Relaxed structures: Im-3m Nb(100) on Fm-3m SrS(100)

8 cells of Nb(100) on 5 of SrS(100), with [011] along [01-3]; the film is strained by +2.2% and +2.2% in the plane and −2.4% along its normal. The learned potential PET-MAD placed the film on the substrate, for up to three pairs of terminations. DFT then relaxed up to 6 Å on each side of the interface, with the rest of the substrate held and the rest of the film rigid, and the same atoms of each slab alone.

The strained slab of Im-3m Nb(100) alone (Nb56), relaxed in r2SCAN+rVV10:
56
Lattice="4.2603 8.5205 0 -8.5205 4.2603 0 0 0 22.4" pbc="T T F"
Nb 0.004 0.007 6.552
Nb -4.256 2.137 6.552
Nb -1.061 3.202 6.552
Nb 2.135 4.267 6.552
Nb -5.321 5.332 6.552
Nb -2.126 6.397 6.552
Nb 1.069 7.463 6.552
Nb -3.191 9.593 6.552
Nb -2.126 1.074 7.95
Nb 1.07 2.139 7.95
Nb -6.386 3.204 7.95
Nb -3.191 4.269 7.95
Nb 0.005 5.334 7.95
Nb 3.2 6.399 7.95
Nb -4.256 7.464 7.95
Nb -1.06 8.529 7.95
Nb 0.005 0.01 9.591
Nb -4.255 2.14 9.591
Nb -1.06 3.205 9.591
Nb 2.135 4.27 9.591
Nb -5.32 5.335 9.591
Nb -2.125 6.4 9.591
Nb 1.07 7.465 9.591
Nb -3.19 9.595 9.591
Nb -2.124 1.076 11.196
Nb -6.384 3.206 11.196
Nb -3.189 4.271 11.196
Nb 0.006 5.336 11.196
Nb -7.449 6.401 11.196
Nb -4.254 7.466 11.196
Nb -1.059 8.531 11.196
Nb -5.319 10.661 11.196
Nb -4.252 2.142 12.82
Nb -1.057 3.207 12.82
Nb -8.512 4.272 12.82
Nb -5.317 5.337 12.82
Nb -2.122 6.402 12.82
Nb 1.073 7.468 12.82
Nb -6.382 8.533 12.82
Nb -3.187 9.598 12.82
Nb -2.125 1.074 14.461
Nb 1.07 2.139 14.461
Nb -6.385 3.204 14.461
Nb -3.19 4.269 14.461
Nb 0.005 5.335 14.461
Nb 3.2 6.4 14.461
Nb -4.255 7.465 14.461
Nb -1.06 8.53 14.461
Nb 0.003 0.005 15.869
Nb -4.257 2.135 15.869
Nb -1.062 3.2 15.869
Nb 2.133 4.265 15.869
Nb -5.322 5.33 15.869
Nb -2.127 6.395 15.869
Nb 1.068 7.46 15.869
Nb -3.192 9.59 15.869
